Relaxed structures: CaFeSi2

Hydrostatic pressure was applied to CaFeSi2. The atoms and the lattice relaxed at each pressure.

CaFeSi2 (Cmcm), spin-polarized, unstable to distortion according to a learned potential, relaxed in PBEsol (VASP):
{"group": "Cmcm", "cell": {"a": 4.166, "b": 16.383, "c": 3.9}, "sites": [["Ca", "4c", 0, 0.1057, 0.75], ["Fe", "4c", 0, 0.3188, 0.75], ["Si", "4c", 0, 0.2473, 0.25], ["Si", "4c", 0, 0.4564, 0.75]]}

CaFeSi2 (Cmcm), at 2.5 GPa, spin-polarized, relaxed in PBEsol (VASP):
{"group": "Cmcm", "cell": {"a": 4.112, "b": 16.34, "c": 3.863}, "sites": [["Ca", "4c", 0, 0.1057, 0.75], ["Fe", "4c", 0, 0.3196, 0.75], ["Si", "4c", 0, 0.2473, 0.25], ["Si", "4c", 0, 0.4568, 0.75]]}

CaFeSi2 (Cmcm), at 5 GPa, spin-polarized, relaxed in PBEsol (VASP):
{"group": "Cmcm", "cell": {"a": 4.059, "b": 16.322, "c": 3.828}, "sites": [["Ca", "4c", 0, 0.3941, 0.25], ["Fe", "4c", 0, 0.1794, 0.25], ["Si", "4c", 0, 0.0427, 0.25], ["Si", "4c", 0, 0.2525, 0.75]]}

CaFeSi2 (Cmcm), at 7.5 GPa, spin-polarized, relaxed in PBEsol (VASP):
{"group": "Cmcm", "cell": {"a": 3.997, "b": 16.364, "c": 3.793}, "sites": [["Ca", "4c", 0, 0.1063, 0.75], ["Fe", "4c", 0, 0.322, 0.75], ["Si", "4c", 0, 0.2479, 0.25], ["Si", "4c", 0, 0.4579, 0.75]]}

CaFeSi2 (Cmcm), at 10 GPa, spin-polarized, relaxed in PBEsol (VASP):
{"group": "Cmcm", "cell": {"a": 3.93, "b": 16.444, "c": 3.76}, "sites": [["Ca", "4c", 0, 0.1067, 0.75], ["Fe", "4c", 0, 0.3235, 0.75], ["Si", "4c", 0, 0.2484, 0.25], ["Si", "4c", 0, 0.4585, 0.75]]}
